Relaxed surfaces of SnBe6Te8 (P-42m)

Miller indices refer to the conventional cell with roughly a = 5.7 Å, c = 11.8 Å. A slab's termination, or an adsorbate's site, needn't be the most stable one. Unless it was free, the lattice is the bulk crystal's, which may come from another functional.

A (001) slab (12 Be, 2 Sn and 16 Te atoms), relaxed in r2SCAN+rVV10:
30
Lattice="5.7053 0 0 0 11.4107 0 0 0 25.8352" pbc="T T F"
Sn 0 0 7.022
Te 4.071 1.617 8.684
Te 1.02 4.695 8.708
Te 4.685 6.716 8.708
Te 1.635 9.793 8.684
Be 2.853 0 10.105
Be 5.607 2.965 10.119
Be 2.853 5.705 10.124
Be 0.098 8.445 10.119
Te 1.369 1.469 11.444
Te 4.336 9.942 11.444
Te 4.185 4.28 11.597
Te 1.52 7.13 11.597
Be 0 0 12.865
Be 2.75 2.853 12.918
Be 2.955 8.558 12.918
Be 0 5.705 12.97
Te 4.185 1.425 14.238
Te 1.52 9.986 14.238
Te 1.369 4.237 14.392
Te 4.336 7.174 14.392
Be 2.853 0 15.711
Be 5.607 2.74 15.716
Be 2.853 5.705 15.73
Be 0.098 8.671 15.716
Te 1.02 1.011 17.128
Te 4.685 10.4 17.128
Te 4.071 4.088 17.151
Te 1.635 7.323 17.151
Sn 0 5.705 18.813

A (102) slab (18 Be, 3 Sn and 24 Te atoms), relaxed in r2SCAN+rVV10 with the first 15 atoms held:
45
Lattice="5.7053 0 0 0 16.2397 0 0 0 24.7152" pbc="T T F"
Be 0 0.087 11.2
Te 4.111 6.464 11.246
Te 4.279 14.328 11.23
Te 4.111 1.963 11.284
Sn 0 4.213 11.265
Be 0 8.339 11.33
Te 4.279 10.338 11.3
Be 0 12.333 11.265
Te 1.595 0.195 13.074
Be 2.853 14.322 13.229
Te 1.427 8.334 13.329
Be 2.853 10.329 13.295
Te 1.427 12.323 13.26
Be 2.853 6.335 13.36
Te 1.595 4.223 13.516
Te 4.176 5.977 6.976
Sn 0.171 8.189 7.02
Te 4.213 2.05 7.055
Te 4.003 10.388 7.147
Te 4.165 14.316 7.131
Be 5.376 4.05 7.62
Be 5.308 0.067 7.72
Be 5.263 12.316 7.757
Te 1.644 4.219 8.983
Be 2.884 2.085 9.119
Te 1.445 0.081 9.215
Be 2.841 14.301 9.197
Be 2.823 10.251 9.31
Te 1.414 12.293 9.261
Te 1.562 8.198 9.479
Te 4.247 2.451 15.234
Te 4.326 6.351 15.332
Te 4.352 10.312 15.257
Be 0.041 12.351 15.301
Be 0.053 4.355 15.44
Be 0.054 8.331 15.372
Te 4.037 14.152 15.442
Sn 0.096 0.141 15.459
Be 2.487 10.331 16.731
Be 2.503 6.393 16.848
Be 2.547 2.42 16.886
Te 1.637 12.468 17.113
Te 1.356 8.381 17.445
Te 1.391 4.407 17.487
Te 1.72 0.341 17.642

A (103) slab (24 Be, 4 Sn and 32 Te atoms), relaxed in r2SCAN+rVV10 with the first 22 atoms held:
60
Lattice="5.7053 0 0 0 20.6514 0 0 0 27.609" pbc="T T F"
Te 1.427 2.831 11.674
Te 4.111 13.405 11.74
Be 2.853 4.797 12.037
Be 0 15.227 12.191
Te 1.595 6.899 12.3
Te 4.279 17.193 12.554
Be 0 19.156 12.912
Te 4.279 0.467 13.27
Te 1.595 10.761 13.525
Be 0 2.433 13.633
Be 2.853 12.863 13.787
Te 4.111 4.255 14.084
Te 1.427 14.829 14.15
Sn 0 6.466 14.508
Be 2.853 16.791 14.508
Te 4.111 8.676 14.932
Te 1.427 18.754 14.866
Be 2.853 0.069 15.229
Be 0 10.498 15.383
Te 1.595 2.17 15.492
Te 4.279 12.464 15.747
Be 0 14.427 16.104
Te 1.338 20.13 7.076
Te 1.33 3.503 7.638
Sn 0.99 16.95 7.685
Be 2.413 1.403 7.951
Te 1.388 7.452 8.365
Be 2.479 5.358 8.601
Te 4.13 18.014 8.574
Te 1.653 11.491 8.999
Be 5.632 19.906 9.016
Be 2.526 9.314 9.332
Te 4.268 1.23 9.424
Be 0.008 3.182 9.677
Te 4.315 5.144 10.093
Te 1.482 15.58 10.223
Be 0.04 7.127 10.381
Be 2.847 17.537 10.629
Te 4.228 8.953 10.951
Te 1.409 19.535 10.988
Sn 0.093 11.249 11.213
Be 2.818 0.844 11.359
Te 4.25 16.408 16.398
Te 1.649 6.02 16.755
Be 5.639 18.367 16.829
Be 2.897 8.137 17.036
Te 1.468 10.125 17.343
Te 4.018 20.171 17.337
Be 2.924 12.052 17.733
Sn 0.081 1.728 17.828
Te 1.576 14.039 18.003
Be 5.394 5.957 18.134
Te 4.196 3.925 18.411
Be 2.864 16.099 18.378
Be 5.349 9.908 18.842
Te 1.071 17.723 18.966
Te 4.233 7.824 19.079
Be 5.431 13.845 19.424
Te 4.254 11.814 19.794
Te 4.734 16.032 20.104

A (111) slab (18 Be, 3 Sn and 24 Te atoms), relaxed in r2SCAN+rVV10 with the first 19 atoms held:
45
Lattice="8.0686 0 0 4.0343 12.2392 0 0 0 25.1834" pbc="T T F"
Be 2.017 6.1 10.426
Be 6.051 6.1 10.426
Te 2.017 1.478 10.949
Te 6.051 1.478 10.949
Be 4.034 2.795 11.409
Be 8.069 2.795 11.409
Te 8.069 10.493 11.707
Te 4.034 10.336 12.157
Be 6.051 11.73 12.391
Be 10.086 11.73 12.391
Te 2.255 6.75 12.789
Te 5.813 6.75 12.789
Sn 8.069 8.25 13.313
Te 4.034 3.447 13.772
Te 8.069 3.447 13.773
Be 2.017 4.77 14.235
Be 6.051 4.77 14.235
Te 2.017 0.149 14.758
Te 6.052 0.149 14.758
Te 2.025 2.667 7.043
Te 6.044 2.667 7.043
Te 4.034 11.732 7.872
Be 4.034 3.507 7.976
Be 8.069 3.499 7.977
Te 8.069 11.571 8.454
Be 2.054 0.723 8.583
Be 6.014 0.723 8.583
Te 6.238 7.934 8.872
Te 9.899 7.934 8.872
Sn 4.034 9.502 9.496
Te 4.034 4.772 9.999
Te 8.069 4.767 9.997
Be 4.034 1.48 15.276
Be 8.069 1.477 15.252
Be 6.044 10.26 15.78
Be 10.093 10.26 15.78
Te 4.034 9.076 16.025
Te 8.069 8.999 16.089
Te 1.829 5.451 16.579
Te 6.24 5.451 16.579
Be 2.005 3.24 17.365
Be 6.063 3.24 17.365
Te 8.069 1.949 17.64
Te 4.034 2.001 17.664
Sn 4.034 6.768 17.879
